Relaxed structures from a DFT study of SiCl4 adsorbed on bare tetragonal SrTiO3(001), SrO-ended

They can include metastable forms and reference structures, such as a clean host or a free molecule. Learned potentials proposed many of the starting structures, and made any amorphous part.

A slab (Cl4O56SiSr24Ti16), relaxed in r2SCAN+rVV10 with the first 40 atoms held:
101
Lattice="11.0046 0 0 0 11.0046 0 0 0 29" pbc="T T F"
O 5.495 0.001 5
O 10.998 0.001 5
O 2.754 2.752 5
O 8.257 2.752 5
O 5.495 5.503 5
O 10.998 5.503 5
O 2.754 8.255 5
O 8.257 8.255 5
Sr 2.751 0.003 5.193
Sr 8.253 0.003 5.193
Sr 5.499 2.754 5.193
Sr 11.001 2.754 5.193
Sr 2.751 5.505 5.193
Sr 8.253 5.505 5.193
Sr 5.499 8.256 5.193
Sr 11.001 8.256 5.193
Ti 5.501 0.002 6.918
Ti 11.003 0.002 6.918
Ti 2.749 2.753 6.918
Ti 8.252 2.753 6.918
Ti 5.501 5.505 6.918
Ti 11.003 5.505 6.918
Ti 2.749 8.256 6.918
Ti 8.252 8.256 6.918
O 4.061 1.313 6.957
O 9.564 1.313 6.957
O 1.31 1.441 6.95
O 6.812 1.441 6.95
O 4.188 4.064 6.958
O 9.69 4.064 6.958
O 1.437 4.192 6.951
O 6.939 4.192 6.951
O 4.061 6.816 6.957
O 9.564 6.816 6.957
O 1.31 6.943 6.95
O 6.812 6.943 6.95
O 4.188 9.567 6.958
O 9.69 9.567 6.958
O 1.437 9.694 6.951
O 6.939 9.694 6.951
Sr 2.829 0.004 8.93
O 5.504 0.002 8.905
Sr 8.173 -0.001 8.93
O 2.703 2.707 8.919
O 8.291 2.71 8.919
Sr 5.498 2.756 8.931
Sr 11.001 2.832 8.93
O 0.002 5.504 8.904
Sr 2.753 5.506 8.931
O 5.505 5.505 8.889
Sr 8.248 5.502 8.931
Sr 0 8.176 8.93
O 2.7 8.296 8.919
Sr 5.503 8.251 8.931
O 8.289 8.298 8.918
O 0.004 0.002 8.97
Ti -0.001 0.001 10.768
O 6.824 4.078 10.832
O 4.075 4.179 10.828
O 6.926 6.828 10.833
O 4.176 6.929 10.829
Ti 5.5 0.001 10.935
O 6.924 1.327 10.875
O 4.167 1.421 10.871
Ti 2.751 2.757 10.949
Ti 8.246 2.755 10.948
O 1.323 4.08 10.875
O 9.583 4.17 10.869
Ti 5.5 5.503 10.89
Ti 11.003 5.503 10.935
O 1.417 6.837 10.876
O 9.677 6.927 10.87
Ti 8.248 8.249 10.948
Ti 2.754 8.252 10.948
O 6.833 9.586 10.874
O 4.077 9.68 10.87
O 1.385 1.304 11.044
O 9.7 1.388 11.037
O 1.301 9.619 11.043
O 9.616 9.703 11.036
Sr 8.178 0.005 12.729
Sr 0 2.827 12.73
Sr 5.499 2.778 12.673
Sr 2.776 5.505 12.673
Sr 8.226 5.502 12.673
Sr 5.501 8.229 12.673
Sr 10.996 8.18 12.73
Sr 2.824 11 12.73
O 5.498 0 12.82
O 2.828 2.834 12.813
O 8.175 2.829 12.813
O 5.498 5.503 12.797
O 10.998 5.503 12.82
O 2.833 8.18 12.813
O 8.179 8.176 12.813
O 10.997 0 13.423
Si 10.998 0.001 15.022
Cl 8.867 0.054 15.618
Cl 0.048 2.132 15.617
Cl 10.945 8.874 15.618
Cl 2.126 10.952 15.616

A slab (Cl4O56SiSr24Ti16), relaxed in r2SCAN+rVV10 with the first 40 atoms held:
101
Lattice="11.0046 0 0 0 11.0046 0 0 0 29" pbc="T T F"
O 5.495 0.001 5
O 10.998 0.001 5
O 2.754 2.752 5
O 8.257 2.752 5
O 5.495 5.503 5
O 10.998 5.503 5
O 2.754 8.255 5
O 8.257 8.255 5
Sr 2.751 0.003 5.193
Sr 8.253 0.003 5.193
Sr 5.499 2.754 5.193
Sr 11.001 2.754 5.193
Sr 2.751 5.505 5.193
Sr 8.253 5.505 5.193
Sr 5.499 8.256 5.193
Sr 11.001 8.256 5.193
Ti 5.501 0.002 6.918
Ti 11.003 0.002 6.918
Ti 2.749 2.753 6.918
Ti 8.252 2.753 6.918
Ti 5.501 5.505 6.918
Ti 11.003 5.505 6.918
Ti 2.749 8.256 6.918
Ti 8.252 8.256 6.918
O 4.061 1.313 6.957
O 9.564 1.313 6.957
O 1.31 1.441 6.95
O 6.812 1.441 6.95
O 4.188 4.064 6.958
O 9.69 4.064 6.958
O 1.437 4.192 6.951
O 6.939 4.192 6.951
O 4.061 6.816 6.957
O 9.564 6.816 6.957
O 1.31 6.943 6.95
O 6.812 6.943 6.95
O 4.188 9.567 6.958
O 9.69 9.567 6.958
O 1.437 9.694 6.951
O 6.939 9.694 6.951
Sr 2.82 0.008 8.934
O 5.504 0.002 8.91
O 2.699 2.703 8.918
O 8.294 2.706 8.918
Sr 5.495 2.753 8.921
Sr 10.997 2.823 8.935
O 0.003 5.504 8.91
Sr 2.749 5.509 8.921
O 5.505 5.504 8.873
Sr 8.251 5.5 8.921
Sr 0.003 8.185 8.935
O 2.697 8.299 8.919
Sr 5.506 8.255 8.922
O 8.292 8.301 8.917
Sr 8.182 11 8.935
O 0.004 0.002 8.994
Ti -0.001 0.001 10.807
O 6.796 4.054 10.801
O 4.052 4.208 10.793
O 6.949 6.799 10.798
O 4.204 6.952 10.797
Ti 5.5 0.001 10.937
O 6.956 1.294 10.885
O 4.195 1.445 10.874
Ti 2.752 2.757 10.945
Ti 8.247 2.756 10.942
O 1.29 4.048 10.886
O 9.558 4.198 10.872
Ti 5.5 5.503 10.858
Ti 11.003 5.503 10.937
O 1.442 6.808 10.88
O 9.71 6.959 10.879
Ti 8.248 8.25 10.943
Ti 2.753 8.252 10.944
O 6.805 9.561 10.877
O 4.045 9.713 10.88
O 9.727 1.428 11.049
O 1.425 1.277 11.06
O 1.273 9.579 11.056
O 9.575 9.73 11.05
Sr 5.499 2.8 12.654
Sr 2.799 5.505 12.654
Sr 8.204 5.501 12.653
Sr 5.502 8.206 12.654
O 5.498 0.001 12.835
Sr 8.165 0.013 12.761
Sr 0.003 2.839 12.761
O 2.873 2.88 12.8
O 8.136 2.865 12.801
O 5.498 5.503 12.776
O 10.997 5.503 12.835
O 2.873 8.143 12.802
O 8.136 8.128 12.799
Sr 10.988 8.167 12.762
Sr 2.837 10.992 12.763
O 10.993 -0.001 13.247
Si 10.997 0 14.844
Cl 1.497 1.53 15.33
Cl 9.498 9.474 15.34
Cl 9.481 1.49 15.371
Cl 1.514 9.514 15.363

A slab (Cl4O56SiSr24Ti16), relaxed in r2SCAN+rVV10 with the first 40 atoms held:
101
Lattice="11.0046 0 0 0 11.0046 0 0 0 29" pbc="T T F"
O 5.495 0.001 5
O 10.998 0.001 5
O 2.754 2.752 5
O 8.257 2.752 5
O 5.495 5.503 5
O 10.998 5.503 5
O 2.754 8.255 5
O 8.257 8.255 5
Sr 2.751 0.003 5.193
Sr 8.253 0.003 5.193
Sr 5.499 2.754 5.193
Sr 11.001 2.754 5.193
Sr 2.751 5.505 5.193
Sr 8.253 5.505 5.193
Sr 5.499 8.256 5.193
Sr 11.001 8.256 5.193
Ti 5.501 0.002 6.918
Ti 11.003 0.002 6.918
Ti 2.749 2.753 6.918
Ti 8.252 2.753 6.918
Ti 5.501 5.505 6.918
Ti 11.003 5.505 6.918
Ti 2.749 8.256 6.918
Ti 8.252 8.256 6.918
O 4.061 1.313 6.957
O 9.564 1.313 6.957
O 1.31 1.441 6.95
O 6.812 1.441 6.95
O 4.188 4.064 6.958
O 9.69 4.064 6.958
O 1.437 4.192 6.951
O 6.939 4.192 6.951
O 4.061 6.816 6.957
O 9.564 6.816 6.957
O 1.31 6.943 6.95
O 6.812 6.943 6.95
O 4.188 9.567 6.958
O 9.69 9.567 6.958
O 1.437 9.694 6.951
O 6.939 9.694 6.951
Sr 2.821 0.008 8.934
O 5.504 0.001 8.91
O 2.699 2.704 8.918
O 8.295 2.707 8.917
Sr 5.494 2.755 8.922
Sr 10.997 2.825 8.934
O 0.003 5.504 8.91
Sr 2.749 5.511 8.922
O 5.505 5.503 8.873
Sr 8.25 5.501 8.922
Sr 0.003 8.185 8.935
O 2.697 8.3 8.919
Sr 5.505 8.256 8.922
O 8.292 8.301 8.917
Sr 8.181 11.001 8.935
O 0.004 0.001 8.994
Ti 11.003 0.003 10.807
O 6.797 4.055 10.801
O 4.052 4.207 10.794
O 6.948 6.8 10.8
O 4.204 6.951 10.797
Ti 5.5 0.003 10.937
O 6.955 1.294 10.884
O 4.195 1.444 10.874
Ti 2.752 2.759 10.944
Ti 8.246 2.757 10.942
O 1.291 4.048 10.886
O 9.559 4.197 10.873
Ti 5.499 5.506 10.86
Ti 11.002 5.505 10.937
O 1.442 6.808 10.88
O 9.709 6.958 10.879
Ti 2.752 8.253 10.945
Ti 8.247 8.252 10.944
O 6.806 9.562 10.878
O 4.046 9.712 10.881
O 9.726 1.427 11.047
O 1.425 1.276 11.059
O 1.274 9.578 11.059
O 9.576 9.729 11.051
Sr 5.498 2.801 12.655
Sr 2.797 5.506 12.655
Sr 8.203 5.502 12.654
Sr 5.502 8.209 12.654
O 5.499 0.002 12.835
Sr 8.166 0.017 12.761
Sr 0.003 2.84 12.76
O 2.871 2.877 12.8
O 8.135 2.863 12.801
O 5.499 5.502 12.777
O 10.997 5.503 12.835
O 2.876 8.14 12.802
O 8.14 8.128 12.799
Sr 10.984 8.169 12.762
Sr 2.837 10.996 12.762
O 10.991 0.003 13.248
Si 10.998 0.003 14.844
Cl 1.501 1.525 15.333
Cl 9.495 9.482 15.345
Cl 9.485 1.499 15.369
Cl 1.512 9.51 15.354
